Relaxed structures from a DFT study of the L12 Al3Sc(111) / 3.5 C atoms per nm² / L12 Al3Sc(111) junction

They can include metastable forms and reference structures, such as a clean host or a free molecule. Learned potentials proposed many of the starting structures, and made any amorphous part.

The stack (90 Al, 3 C and 30 Sc atoms), relaxed in r2SCAN under constraints:
123
Lattice="10.0101 0 0 -5.005 8.669 0 0 0 35" pbc="T T F"
Al 1.668 0 6.5
Sc 6.673 0 6.5
Al -0.834 1.445 6.5
Al 4.171 1.445 6.5
Sc 1.668 2.89 6.5
Al 6.673 2.89 6.5
Al -0.834 4.335 6.5
Al 4.171 4.335 6.5
Sc -3.337 5.779 6.5
Al 1.668 5.779 6.5
Al -0.834 7.224 6.5
Al 4.171 7.224 6.5
Sc 3.337 0 8.859
Al 8.342 0 8.859
Al 0.834 1.445 8.859
Al 5.839 1.445 8.859
Sc -1.668 2.89 8.859
Al 3.337 2.89 8.859
Al 0.834 4.335 8.859
Al 5.839 4.335 8.859
Al -1.668 5.779 8.859
Sc 3.337 5.779 8.859
Al -4.171 7.224 8.859
Al 0.834 7.224 8.859
Al 2.51 1.435 11.217
Al 7.506 1.439 11.245
Al -0.01 2.887 11.218
Al 2.503 4.338 11.208
Al 7.505 4.334 11.215
Sc -0.003 5.77 11.247
Al 4.998 5.784 11.226
Al -2.5 7.226 11.219
Al 2.503 7.232 11.24
Al 0.007 8.667 11.236
Sc 0.006 0.005 11.27
Sc 4.997 2.894 11.256
Sc 1.678 2.897 13.547
Al 1.685 0.005 13.606
Al 4.161 1.449 13.612
Al -0.823 1.452 13.629
Al 6.663 2.886 13.577
Al -0.836 4.312 13.603
Al 4.161 4.356 13.596
Sc -3.319 5.776 13.574
Al 1.672 5.775 13.567
Al -0.827 7.206 13.589
Al 4.182 7.224 13.619
Sc 1.665 8.666 13.668
Sc -1.623 8.598 15.95
Al 8.453 0.021 15.968
Al 5.774 1.556 15.986
Al 3.313 2.846 15.978
Sc 8.237 2.904 15.959
Al 0.767 4.274 15.974
Al 5.748 4.356 16.011
Al -1.633 5.759 15.955
Sc 3.24 5.762 15.96
Al 0.762 7.082 16.002
Al 5.808 7.227 15.98
Al 0.884 1.498 16.056
C 5.009 5.823 17.226
C 2.563 1.446 17.268
C -0.031 2.904 17.269
Sc 6.688 0.02 18.308
Al 1.747 0.025 18.428
Al 4.231 1.459 18.378
Al 9.162 1.46 18.399
Al 6.633 2.893 18.393
Al -0.821 4.357 18.401
Al 4.208 4.415 18.424
Al 1.673 5.843 18.432
Al -0.756 7.204 18.387
Al 4.205 7.291 18.354
Sc -3.241 5.796 18.482
Sc 1.717 2.962 18.573
Sc 0.048 0.034 20.752
Al 5.025 0.014 20.768
Al 7.516 1.466 20.77
Sc 5.015 2.933 20.767
Al -2.469 4.317 20.827
Sc 0.027 5.781 20.78
Al 5.049 5.825 20.84
Al -2.434 7.257 20.826
Al 2.534 7.252 20.766
Al 2.55 1.463 20.875
Al 0.009 2.907 20.888
Al 2.544 4.418 20.863
Sc 3.371 0.018 23.178
Al 8.362 0.025 23.169
Al 0.861 1.466 23.187
Al 5.863 1.459 23.173
Sc -1.658 2.9 23.18
Al 3.366 2.919 23.19
Al 0.857 4.359 23.194
Al 5.864 4.362 23.183
Al -1.644 5.794 23.184
Sc 3.362 5.82 23.176
Al -4.139 7.252 23.181
Al 0.865 7.255 23.174
Al 1.692 0.023 25.556
Sc 6.697 0.023 25.556
Al -0.811 1.467 25.556
Al 4.195 1.467 25.556
Sc 1.692 2.912 25.556
Al 6.697 2.912 25.556
Al -0.811 4.357 25.556
Al 4.195 4.357 25.556
Sc -3.313 5.802 25.556
Al 1.692 5.802 25.556
Al -0.811 7.247 25.556
Al 4.195 7.247 25.556
Sc 0.024 0.023 27.915
Al 5.029 0.023 27.915
Al 2.526 1.467 27.915
Al 7.531 1.467 27.915
Al 0.024 2.912 27.915
Sc 5.029 2.912 27.915
Al -2.479 4.357 27.915
Al 2.526 4.357 27.915
Sc 0.024 5.802 27.915
Al 5.029 5.802 27.915
Al -2.479 7.247 27.915
Al 2.526 7.247 27.915

The stack (90 Al, 3 C and 30 Sc atoms), relaxed in r2SCAN under constraints:
123
Lattice="10.0101 0 0 -5.005 8.669 0 0 0 35" pbc="T T F"
Al 1.668 0 6.5
Sc 6.673 0 6.5
Al -0.834 1.445 6.5
Al 4.171 1.445 6.5
Sc 1.668 2.89 6.5
Al 6.673 2.89 6.5
Al -0.834 4.335 6.5
Al 4.171 4.335 6.5
Sc -3.337 5.779 6.5
Al 1.668 5.779 6.5
Al -0.834 7.224 6.5
Al 4.171 7.224 6.5
Sc 3.337 0 8.859
Al 8.342 0 8.859
Al 0.834 1.445 8.859
Al 5.839 1.445 8.859
Sc -1.668 2.89 8.859
Al 3.337 2.89 8.859
Al 0.834 4.335 8.859
Al 5.839 4.335 8.859
Al -1.668 5.779 8.859
Sc 3.337 5.779 8.859
Al -4.171 7.224 8.859
Al 0.834 7.224 8.859
Al 5.007 0 11.246
Al 2.509 1.437 11.216
Al 7.501 1.439 11.24
Al -0.011 2.887 11.219
Al -2.499 4.331 11.222
Al 2.504 4.341 11.213
Al 5.003 5.785 11.218
Al -2.493 7.229 11.221
Al 2.497 7.233 11.24
Sc 0.009 0.005 11.254
Sc 4.996 2.897 11.255
Sc -0.004 5.771 11.261
Sc 1.676 2.87 13.549
Al 1.699 0.001 13.581
Al 4.159 1.443 13.602
Al -0.839 1.453 13.61
Al 6.661 2.903 13.576
Al -0.824 4.313 13.62
Al 4.165 4.352 13.607
Sc -3.308 5.789 13.572
Al 1.652 5.766 13.592
Al -0.829 7.228 13.612
Al 4.186 7.248 13.592
Sc 6.658 0.016 13.672
Al 8.421 0.023 15.944
Sc 3.299 5.856 15.914
Sc 3.327 0.012 16.006
Al 0.805 1.431 15.989
Al 5.705 1.585 16.039
Al 3.303 2.932 15.981
Sc 8.237 2.88 15.967
Al 0.846 4.218 16.048
Al 5.802 4.399 15.974
Al -1.604 5.767 15.982
Al 0.732 7.131 15.977
Al -4.159 7.263 15.99
C 5.06 5.84 17.216
C -0.032 2.781 17.273
C 2.516 4.314 17.262
Sc 1.698 8.613 18.314
Al 4.226 1.361 18.417
Al 9.163 1.356 18.405
Al 6.642 2.818 18.41
Al -0.829 4.243 18.415
Al 4.211 4.342 18.357
Al 1.678 5.744 18.396
Al -0.773 7.162 18.35
Al 4.228 7.236 18.393
Sc -3.228 5.72 18.504
Al -3.224 8.602 18.464
Sc 1.702 2.802 18.586
Al 7.538 1.387 20.772
Sc 5.02 2.849 20.756
Al 7.544 4.235 20.839
Sc 0.035 5.698 20.751
Al 5.034 5.734 20.843
Al -2.433 7.163 20.835
Al 2.562 7.152 20.762
Sc -4.937 8.616 20.77
Al 0.061 8.598 20.768
Al 2.571 1.363 20.867
Al 0.014 2.819 20.897
Al 2.548 4.311 20.881
Al 0.874 1.383 23.193
Al 5.877 1.376 23.17
Al 3.377 2.834 23.189
Sc 8.363 2.82 23.186
Al 0.867 4.276 23.191
Al 5.871 4.275 23.184
Al -1.628 5.713 23.185
Sc 3.372 5.736 23.182
Al -4.125 7.166 23.183
Al 0.877 7.169 23.171
Sc -1.618 8.603 23.181
Al 3.37 8.612 23.171
Al -0.798 1.385 25.558
Al 4.207 1.385 25.558
Sc 1.705 2.83 25.558
Al 6.71 2.83 25.558
Al -0.798 4.275 25.558
Al 4.207 4.275 25.558
Sc -3.3 5.72 25.558
Al 1.705 5.72 25.558
Al -0.798 7.165 25.558
Al 4.207 7.165 25.558
Al -3.3 8.609 25.558
Sc 1.705 8.609 25.558
Al 2.539 1.385 27.917
Al 7.544 1.385 27.917
Al 0.036 2.83 27.917
Sc 5.041 2.83 27.917
Al -2.466 4.275 27.917
Al 2.539 4.275 27.917
Sc 0.036 5.72 27.917
Al 5.041 5.72 27.917
Al -2.466 7.165 27.917
Al 2.539 7.165 27.917
Sc -4.969 8.609 27.917
Al 0.036 8.609 27.917

The stack (90 Al, 3 C and 30 Sc atoms), relaxed in r2SCAN under constraints:
123
Lattice="10.0101 0 0 -5.005 8.669 0 0 0 35" pbc="T T F"
Al 1.668 0 6.5
Sc 6.673 0 6.5
Al -0.834 1.445 6.5
Al 4.171 1.445 6.5
Sc 1.668 2.89 6.5
Al 6.673 2.89 6.5
Al -0.834 4.335 6.5
Al 4.171 4.335 6.5
Sc -3.337 5.779 6.5
Al 1.668 5.779 6.5
Al -0.834 7.224 6.5
Al 4.171 7.224 6.5
Sc 3.337 0 8.859
Al 8.342 0 8.859
Al 0.834 1.445 8.859
Al 5.839 1.445 8.859
Sc -1.668 2.89 8.859
Al 3.337 2.89 8.859
Al 0.834 4.335 8.859
Al 5.839 4.335 8.859
Al -1.668 5.779 8.859
Sc 3.337 5.779 8.859
Al -4.171 7.224 8.859
Al 0.834 7.224 8.859
Sc -0.001 0.02 11.231
Al 7.515 1.449 11.247
Al 2.509 1.45 11.233
Al -0.005 2.895 11.248
Sc 5.02 2.883 11.235
Al -2.5 4.33 11.246
Al 2.507 4.331 11.229
Sc -0.011 5.771 11.235
Al 5.011 5.784 11.225
Al -2.507 7.227 11.232
Al 2.502 7.225 11.224
Al -0.001 8.662 11.234
Al 4.203 4.309 13.537
Al 4.176 7.251 13.52
Al 1.637 0.023 13.578
Al 4.191 1.447 13.572
Al -0.825 1.454 13.644
Al -0.853 4.321 13.648
Al 1.636 5.765 13.551
Al -0.847 7.199 13.581
Sc 1.665 8.642 13.648
Sc 1.702 2.903 13.661
Al 6.656 2.88 13.654
Sc 6.66 5.796 13.665
Sc 3.321 5.8 15.831
Sc -1.697 8.612 15.911
Al 8.347 0.061 16.012
Al 5.898 1.396 16.023
Al 0.864 1.514 16.008
Al 0.81 4.336 15.999
Al 5.881 4.35 16.022
Al 0.795 7.166 15.953
Al -4.176 7.272 16.002
Sc -1.655 2.898 16.103
Al 3.401 2.858 16.056
Al -1.675 5.764 16.065
C 4.169 7.313 17.145
C 4.274 1.372 17.199
C 4.222 4.339 17.156
Al 2.654 1.451 18.442
Al 0.265 2.943 18.378
Al 2.634 4.35 18.437
Al -2.456 4.476 18.438
Sc 0.093 5.786 18.411
Al 4.976 5.834 18.369
Al -2.469 7.181 18.435
Al 2.582 7.265 18.428
Al 0.107 8.645 18.426
Sc 0.123 0.104 18.45
Al 7.566 1.373 18.474
Sc 5.168 2.891 18.502
Sc -1.568 2.904 20.746
Al 8.428 0.01 20.808
Al 5.929 1.428 20.824
Al 0.929 1.455 20.84
Al 3.432 2.893 20.811
Al 0.916 4.354 20.816
Al 5.911 4.363 20.823
Al -1.591 5.78 20.806
Al -4.119 7.234 20.794
Al 0.896 7.204 20.834
Sc -1.596 8.647 20.845
Sc 3.393 5.792 20.868
Al 1.74 0.007 23.195
Al -0.758 1.46 23.178
Al 4.253 1.452 23.197
Sc 1.754 2.901 23.162
Al 6.759 2.898 23.178
Al -0.759 4.341 23.17
Al 4.252 4.338 23.204
Sc -3.268 5.794 23.156
Al 1.734 5.785 23.2
Al -0.759 7.22 23.196
Al 4.249 7.244 23.199
Sc 1.742 8.666 23.162
Sc 0.073 0.006 25.558
Al 5.078 0.006 25.558
Al 2.576 1.451 25.558
Al 7.581 1.451 25.558
Al 0.073 2.895 25.558
Sc 5.078 2.895 25.558
Al -2.429 4.34 25.558
Al 2.576 4.34 25.558
Sc 0.073 5.785 25.558
Al 5.078 5.785 25.558
Al -2.429 7.23 25.558
Al 2.576 7.23 25.558
Sc 3.41 0.006 27.918
Al 8.415 0.006 27.918
Al 0.908 1.451 27.918
Al 5.913 1.451 27.918
Sc -1.595 2.895 27.918
Al 3.41 2.895 27.918
Al 0.908 4.34 27.918
Al 5.913 4.34 27.918
Al -1.595 5.785 27.918
Sc 3.41 5.785 27.918
Al -4.098 7.23 27.918
Al 0.908 7.23 27.918

The stack (90 Al, 3 C and 30 Sc atoms), relaxed in r2SCAN under constraints:
123
Lattice="10.0101 0 0 -5.005 8.669 0 0 0 35" pbc="T T F"
Al 1.668 0 6.5
Sc 6.673 0 6.5
Al -0.834 1.445 6.5
Al 4.171 1.445 6.5
Sc 1.668 2.89 6.5
Al 6.673 2.89 6.5
Al -0.834 4.335 6.5
Al 4.171 4.335 6.5
Sc -3.337 5.779 6.5
Al 1.668 5.779 6.5
Al -0.834 7.224 6.5
Al 4.171 7.224 6.5
Sc 3.337 0 8.859
Al 8.342 0 8.859
Al 0.834 1.445 8.859
Al 5.839 1.445 8.859
Sc -1.668 2.89 8.859
Al 3.337 2.89 8.859
Al 0.834 4.335 8.859
Al 5.839 4.335 8.859
Al -1.668 5.779 8.859
Sc 3.337 5.779 8.859
Al -4.171 7.224 8.859
Al 0.834 7.224 8.859
Al 5.006 0 11.238
Al 2.507 1.438 11.222
Al 7.505 1.44 11.235
Al -0.007 2.888 11.222
Al -2.503 4.335 11.21
Al 2.504 4.336 11.213
Al 4.999 5.782 11.221
Al -2.498 7.23 11.221
Al 2.501 7.228 11.237
Sc 5.001 2.892 11.254
Sc -0.004 5.778 11.257
Sc -4.999 8.667 11.268
Al 1.687 0.001 13.594
Al 4.171 1.439 13.61
Al 9.174 1.444 13.611
Sc 1.692 2.888 13.563
Al 6.666 2.893 13.566
Al -0.834 4.321 13.601
Al 4.178 4.354 13.601
Sc -3.315 5.785 13.562
Al 1.664 5.778 13.574
Al -0.838 7.229 13.619
Al 4.174 7.222 13.618
Sc 1.659 8.667 13.642
Al 3.407 2.88 15.923
Sc 8.232 2.9 15.941
Al 3.407 8.664 15.948
Sc 3.31 0.009 16.015
Al 0.79 1.438 15.961
Al 5.763 1.521 16.006
Al 0.751 4.312 15.952
Al 5.778 4.376 15.971
Al -1.647 5.802 15.968
Sc 3.239 5.764 15.959
Al 0.74 7.136 16.009
Al 5.801 7.24 15.998
C 0.007 2.869 17.186
C 5.027 5.803 17.215
Al -0.799 4.313 18.349
Sc 1.735 8.656 18.346
Al -0.744 1.424 18.405
Al 4.265 1.41 18.359
Al 6.694 2.838 18.426
Sc 1.816 2.943 18.394
Al 4.245 4.345 18.38
Al 1.672 5.81 18.407
Al -0.771 7.222 18.391
Al 4.175 7.189 18.393
Sc -3.243 5.758 18.499
Al -3.257 8.657 18.467
C 0.901 1.407 19.636
Sc 5.017 2.833 20.748
Sc 0.022 5.685 20.748
Al 2.546 1.387 20.816
Al 7.504 1.364 20.791
Al 0.056 2.802 20.828
Al 7.561 4.2 20.792
Al 2.561 4.337 20.826
Al -2.435 7.122 20.85
Al 2.5 7.137 20.788
Al 0.029 8.599 20.753
Al 5.04 5.679 20.853
Sc 5.013 8.507 20.853
Al 0.867 1.36 23.223
Al 5.847 1.358 23.164
Al 3.345 2.822 23.177
Sc 8.368 2.784 23.157
Al 0.88 4.238 23.175
Al 5.866 4.243 23.183
Al -1.628 5.673 23.175
Sc 3.365 5.717 23.173
Al 0.857 7.147 23.17
Al 5.877 7.116 23.217
Sc -1.648 8.583 23.158
Al 3.338 8.581 23.203
Al 4.195 1.359 25.557
Al 9.2 1.359 25.557
Sc 1.692 2.804 25.557
Al 6.697 2.804 25.557
Al -0.81 4.248 25.557
Al 4.195 4.248 25.557
Al 1.692 5.693 25.557
Sc 6.697 5.693 25.557
Al -0.81 7.138 25.557
Al 4.195 7.138 25.557
Al -3.313 8.583 25.557
Sc 1.692 8.583 25.557
Al 2.526 1.359 27.916
Al 7.531 1.359 27.916
Al 0.024 2.804 27.916
Sc 5.029 2.804 27.916
Al 2.526 4.248 27.916
Al 7.531 4.248 27.916
Sc 0.024 5.693 27.916
Al 5.029 5.693 27.916
Al -2.479 7.138 27.916
Al 2.526 7.138 27.916
Al 0.024 8.583 27.916
Sc 5.029 8.583 27.916

The stack (90 Al, 3 C and 30 Sc atoms), relaxed in r2SCAN under constraints:
123
Lattice="10.0101 0 0 -5.005 8.669 0 0 0 35" pbc="T T F"
Al 1.668 0 6.5
Sc 6.673 0 6.5
Al -0.834 1.445 6.5
Al 4.171 1.445 6.5
Sc 1.668 2.89 6.5
Al 6.673 2.89 6.5
Al -0.834 4.335 6.5
Al 4.171 4.335 6.5
Sc -3.337 5.779 6.5
Al 1.668 5.779 6.5
Al -0.834 7.224 6.5
Al 4.171 7.224 6.5
Sc 3.337 0 8.859
Al 8.342 0 8.859
Al 0.834 1.445 8.859
Al 5.839 1.445 8.859
Sc -1.668 2.89 8.859
Al 3.337 2.89 8.859
Al 0.834 4.335 8.859
Al 5.839 4.335 8.859
Al -1.668 5.779 8.859
Sc 3.337 5.779 8.859
Al -4.171 7.224 8.859
Al 0.834 7.224 8.859
Al 2.509 1.448 11.17
Al -0.027 2.889 11.198
Al -2.494 4.332 11.228
Al 2.523 4.365 11.193
Al 5.016 5.797 11.232
Al -2.47 7.241 11.225
Al 2.503 7.239 11.246
Sc 0.003 0.008 11.263
Al 7.493 1.444 11.259
Sc 5.007 2.903 11.273
Sc 0.015 5.757 11.253
Al -0.012 8.663 11.255
Sc 1.645 2.957 13.525
Al 4.193 1.448 13.613
Al 9.153 1.453 13.599
Al 6.689 2.899 13.641
Al -0.842 4.331 13.62
Al 4.201 4.376 13.599
Sc -3.294 5.781 13.587
Al 1.674 5.806 13.601
Al -0.788 7.176 13.599
Al 4.206 7.236 13.648
Al -3.314 8.645 13.563
Sc 6.688 0.008 13.701
C 2.506 1.393 14.682
Al 8.555 0.022 16
Al 0.964 1.409 16.047
Al 5.849 1.574 16.039
Al 3.315 2.767 16.009
Sc -1.621 2.86 16.02
Al 5.817 4.308 16.008
Al 0.787 4.365 16.009
Al -1.585 5.711 15.998
Sc 3.28 5.745 15.962
Al 0.808 7.093 16.005
Al 5.834 7.148 16.014
Sc -1.586 8.564 16.026
C 5.041 5.732 17.239
C 2.557 1.409 17.372
Sc 1.722 8.65 18.326
Al -0.814 1.443 18.416
Al 4.255 1.466 18.409
Al 6.732 2.858 18.404
Al -0.797 4.331 18.404
Al 4.219 4.364 18.448
Al 1.677 5.797 18.418
Al -0.743 7.179 18.435
Al 4.23 7.226 18.362
Sc 1.676 2.963 18.508
Sc -3.223 5.776 18.522
Al -3.281 8.662 18.465
Al 7.544 1.415 20.776
Al 0.028 2.879 20.845
Sc 5.065 2.906 20.776
Al -2.438 4.315 20.843
Al 2.565 4.377 20.842
Sc 0.047 5.755 20.793
Al 5.067 5.792 20.85
Al 2.549 7.208 20.776
Al -2.411 7.252 20.841
Sc -4.948 8.664 20.77
Al 0.043 8.661 20.777
Al 2.559 1.467 20.868
Sc 3.405 0.003 23.182
Al 0.894 1.447 23.184
Al 5.899 1.437 23.171
Sc -1.618 2.874 23.173
Al 3.398 2.895 23.184
Al 0.893 4.328 23.189
Al 5.901 4.335 23.185
Al -1.607 5.775 23.188
Sc 3.394 5.788 23.174
Al -4.106 7.23 23.181
Al 0.896 7.227 23.174
Al 3.392 8.665 23.172
Al 1.735 0.002 25.552
Sc 6.74 0.002 25.552
Al -0.768 1.446 25.552
Al 4.237 1.446 25.552
Sc 1.735 2.891 25.552
Al 6.74 2.891 25.552
Al -0.768 4.336 25.552
Al 4.237 4.336 25.552
Sc -3.27 5.781 25.552
Al 1.735 5.781 25.552
Al -0.768 7.226 25.552
Al 4.237 7.226 25.552
Sc 0.066 0.002 27.911
Al 5.071 0.002 27.911
Al 2.569 1.446 27.911
Al 7.574 1.446 27.911
Al 0.066 2.891 27.911
Sc 5.071 2.891 27.911
Al -2.436 4.336 27.911
Al 2.569 4.336 27.911
Sc 0.066 5.781 27.911
Al 5.071 5.781 27.911
Al -2.436 7.226 27.911
Al 2.569 7.226 27.911

One of the parted halves (36 Al, 1 C and 12 Sc atoms), relaxed in r2SCAN with the first 24 atoms held:
49
Lattice="10.0101 0 0 -5.005 8.669 0 0 0 35" pbc="T T F"
Al 4.915 0.079 25.555
Sc 9.92 0.079 25.555
Al 2.412 1.524 25.555
Al 7.418 1.524 25.555
Al -0.09 2.969 25.555
Sc 4.915 2.969 25.555
Al 2.412 4.414 25.555
Al 7.418 4.414 25.555
Sc -0.09 5.859 25.555
Al 4.915 5.859 25.555
Al -2.593 7.304 25.555
Al 2.412 7.304 25.555
Al 1.578 0.079 27.915
Sc 6.583 0.079 27.915
Al 4.081 1.524 27.915
Al 9.086 1.524 27.915
Sc 1.578 2.969 27.915
Al 6.583 2.969 27.915
Al -0.924 4.414 27.915
Al 4.081 4.414 27.915
Al 1.578 5.859 27.915
Sc 6.583 5.859 27.915
Al -0.924 7.304 27.915
Al 4.081 7.304 27.915
Al 1.604 0.131 20.635
Al 6.609 2.916 20.634
Al -0.853 1.521 20.708
Al 4.152 1.527 20.707
Al -0.799 4.438 20.702
Al 4.102 4.388 20.741
Sc -3.296 5.858 20.732
Al 1.608 5.858 20.683
Al -0.799 7.279 20.703
Al 4.102 7.328 20.74
Sc 6.646 0.064 20.864
Sc 1.64 2.983 20.864
C 4.944 5.858 21.914
Al 0.719 1.478 23.123
Al 5.724 1.571 23.122
Al 5.753 4.412 23.129
Al 5.753 7.305 23.128
Sc 3.244 0.058 23.186
Al 8.269 0.118 23.183
Al 3.264 2.93 23.182
Sc 8.249 2.99 23.186
Al 0.722 4.432 23.156
Al -1.698 5.859 23.155
Sc 3.194 5.858 23.239
Al 0.723 7.286 23.156

One of the parted halves (54 Al, 1 C and 18 Sc atoms), relaxed in r2SCAN with the first 24 atoms held:
73
Lattice="10.0101 0 0 -5.005 8.669 0 0 0 35" pbc="T T F"
Al 1.668 0 6.5
Sc 6.673 0 6.5
Al -0.834 1.445 6.5
Al 4.171 1.445 6.5
Sc 1.668 2.89 6.5
Al 6.673 2.89 6.5
Al -0.834 4.335 6.5
Al 4.171 4.335 6.5
Sc -3.337 5.779 6.5
Al 1.668 5.779 6.5
Al -0.834 7.224 6.5
Al 4.171 7.224 6.5
Sc 3.337 0 8.859
Al 8.342 0 8.859
Al 0.834 1.445 8.859
Al 5.839 1.445 8.859
Sc -1.668 2.89 8.859
Al 3.337 2.89 8.859
Al 0.834 4.335 8.859
Al 5.839 4.335 8.859
Al -1.668 5.779 8.859
Sc 3.337 5.779 8.859
Al -4.171 7.224 8.859
Al 0.834 7.224 8.859
Al 5.002 0 11.223
Sc 10.004 0 11.235
Al 2.502 1.446 11.228
Al 7.506 1.453 11.233
Al -0.005 2.884 11.237
Sc 5.003 2.899 11.233
Al 2.504 4.34 11.235
Al 7.509 4.329 11.235
Sc -0.002 5.77 11.233
Al 5 5.785 11.237
Al -2.503 7.223 11.228
Al 2.501 7.215 11.233
Al 1.662 0 13.568
Sc 6.659 0 13.606
Al 9.166 1.426 13.605
Al 4.175 1.462 13.564
Sc 1.67 2.876 13.628
Al 6.671 2.894 13.603
Al -0.835 4.314 13.606
Al 4.17 4.354 13.606
Sc -3.335 5.792 13.628
Al 1.666 5.774 13.603
Al -0.83 7.207 13.563
Al 4.161 7.243 13.606
Sc 3.377 0 15.871
Al 8.269 -0.001 16.012
Al 0.816 1.441 16.027
Al 5.848 1.434 16
Al 3.327 2.929 15.978
Sc 8.336 2.866 15.955
Al 0.852 4.288 16.044
Al 5.857 4.38 16.043
Al -1.678 5.739 15.977
Sc 3.331 5.801 15.956
Al 0.844 7.234 15.999
Al 5.822 7.227 16.027
C 1.638 0 17.234
Sc 4.939 2.879 18.286
Sc -0.066 5.79 18.285
Sc 9.878 -0.001 18.417
Al 2.484 1.468 18.413
Al -2.521 7.2 18.415
Al 4.963 0 18.475
Al 7.376 1.423 18.464
Al -0.04 2.941 18.547
Al 2.432 4.339 18.463
Al 7.437 4.327 18.463
Al 4.967 5.728 18.545
Al 2.371 7.244 18.463

One of the parted halves (36 Al, 2 C and 12 Sc atoms), relaxed in r2SCAN with the first 24 atoms held:
50
Lattice="10.0101 0 0 -5.005 8.669 0 0 0 35" pbc="T T F"
Al 4.915 0.079 25.555
Sc 9.92 0.079 25.555
Al 2.412 1.524 25.555
Al 7.418 1.524 25.555
Al -0.09 2.969 25.555
Sc 4.915 2.969 25.555
Al 2.412 4.414 25.555
Al 7.418 4.414 25.555
Sc -0.09 5.859 25.555
Al 4.915 5.859 25.555
Al -2.593 7.304 25.555
Al 2.412 7.304 25.555
Al 1.578 0.079 27.915
Sc 6.583 0.079 27.915
Al 4.081 1.524 27.915
Al 9.086 1.524 27.915
Sc 1.578 2.969 27.915
Al 6.583 2.969 27.915
Al -0.924 4.414 27.915
Al 4.081 4.414 27.915
Al 1.578 5.859 27.915
Sc 6.583 5.859 27.915
Al -0.924 7.304 27.915
Al 4.081 7.304 27.915
C 3.284 0.124 20.554
Al 6.706 2.968 20.59
Al 4.101 4.46 20.632
Al 1.636 5.822 20.639
Al 1.33 0.104 20.685
Al 9.102 1.561 20.699
Al -0.808 4.398 20.677
Sc -3.305 5.895 20.731
Al 4.099 7.278 20.713
Al -0.713 7.111 20.775
Sc 6.641 0.069 20.855
Al 4.313 1.768 20.854
Sc 1.654 2.946 20.861
C 4.937 5.801 21.931
Sc 3.242 0.063 23.026
Al 0.72 1.504 23.145
Al 0.724 4.437 23.144
Al 5.761 4.381 23.116
Al 5.74 7.291 23.12
Al 8.281 0.115 23.174
Al 5.767 1.545 23.164
Al 3.237 2.936 23.211
Sc 8.263 2.984 23.207
Al -1.707 5.849 23.159
Sc 3.202 5.856 23.231
Al 0.74 7.295 23.174

One of the parted halves (45 Al and 15 Sc atoms), relaxed in r2SCAN with the first 24 atoms held:
60
Lattice="10.0101 0 0 -5.005 8.669 0 0 0 35" pbc="T T F"
Al 1.668 0 6.5
Sc 6.673 0 6.5
Al -0.834 1.445 6.5
Al 4.171 1.445 6.5
Sc 1.668 2.89 6.5
Al 6.673 2.89 6.5
Al -0.834 4.335 6.5
Al 4.171 4.335 6.5
Sc -3.337 5.779 6.5
Al 1.668 5.779 6.5
Al -0.834 7.224 6.5
Al 4.171 7.224 6.5
Sc 3.337 0 8.859
Al 8.342 0 8.859
Al 0.834 1.445 8.859
Al 5.839 1.445 8.859
Sc -1.668 2.89 8.859
Al 3.337 2.89 8.859
Al 0.834 4.335 8.859
Al 5.839 4.335 8.859
Al -1.668 5.779 8.859
Sc 3.337 5.779 8.859
Al -4.171 7.224 8.859
Al 0.834 7.224 8.859
Sc -0.001 0 11.242
Al 5 0 11.231
Al 2.504 1.441 11.23
Al 7.51 1.449 11.23
Al -0.006 2.89 11.231
Sc 5.004 2.89 11.242
Al -2.501 4.331 11.23
Al 2.505 4.339 11.23
Sc -0.001 5.78 11.243
Al 4.999 5.779 11.231
Al -2.501 7.228 11.23
Al 2.504 7.221 11.23
Al 1.643 0.001 13.629
Sc 6.673 0 13.572
Al -0.822 1.424 13.631
Al 4.183 1.467 13.632
Sc 1.669 2.891 13.57
Al 6.649 2.89 13.629
Al 4.184 4.313 13.631
Al -0.822 4.356 13.632
Sc -3.337 5.78 13.57
Al 1.643 5.779 13.629
Al -0.823 7.202 13.631
Al 4.183 7.246 13.631
Sc 3.333 0 15.921
Sc 8.337 2.889 15.921
Sc 3.335 5.779 15.92
Al 8.369 0.001 16.076
Al 0.816 1.421 16.074
Al 5.821 1.47 16.075
Al 3.363 2.891 16.077
Al 5.821 4.31 16.073
Al 0.816 4.36 16.077
Al -1.641 5.78 16.077
Al 0.815 7.199 16.077
Al 5.822 7.25 16.074

One of the parted halves (45 Al, 3 C and 15 Sc atoms), relaxed in r2SCAN with the first 24 atoms held:
63
Lattice="10.0101 0 0 -5.005 8.669 0 0 0 35" pbc="T T F"
Al 4.915 0.079 25.555
Sc 9.92 0.079 25.555
Al 2.412 1.524 25.555
Al 7.418 1.524 25.555
Al -0.09 2.969 25.555
Sc 4.915 2.969 25.555
Al 2.412 4.414 25.555
Al 7.418 4.414 25.555
Sc -0.09 5.859 25.555
Al 4.915 5.859 25.555
Al -2.593 7.304 25.555
Al 2.412 7.304 25.555
Al 1.578 0.079 27.915
Sc 6.583 0.079 27.915
Al 4.081 1.524 27.915
Al 9.086 1.524 27.915
Sc 1.578 2.969 27.915
Al 6.583 2.969 27.915
Al -0.924 4.414 27.915
Al 4.081 4.414 27.915
Al 1.578 5.859 27.915
Sc 6.583 5.859 27.915
Al -0.924 7.304 27.915
Al 4.081 7.304 27.915
Al 7.226 1.144 17.943
C 0.86 2.234 18.013
C 0.848 3.601 18.01
Al 7.222 4.65 18.129
Al 2.617 4.546 18.18
Al 2.603 1.24 18.294
Sc 4.939 2.839 18.324
Al 4.937 5.909 18.303
Al -0.1 8.554 18.272
Al 2.453 7.218 18.388
Al -2.555 7.272 18.359
Sc -0.044 0.227 18.486
Sc -0.049 5.59 18.474
Al -0.945 2.901 18.641
C 5.761 4.391 19.544
Sc 1.527 2.956 20.533
Al 6.607 2.974 20.744
Al 4.078 4.387 20.705
Al 1.616 0.07 20.805
Sc 6.565 0.094 20.821
Al 4.054 1.479 20.757
Al 1.637 5.872 20.767
Al -0.901 7.287 20.768
Al 4.066 7.339 20.791
Al 9.074 1.486 20.916
Al -0.902 4.439 20.928
Sc 6.603 5.891 20.913
Al 3.243 2.955 23.118
Sc 3.274 5.857 23.14
Sc 3.253 0.06 23.163
Al 8.232 0.084 23.205
Al 0.756 1.546 23.166
Al 5.715 1.535 23.171
Sc 8.217 2.979 23.192
Al 0.777 4.385 23.159
Al 5.732 4.403 23.212
Al -1.737 5.862 23.235
Al 0.75 7.285 23.17
Al 5.738 7.339 23.211
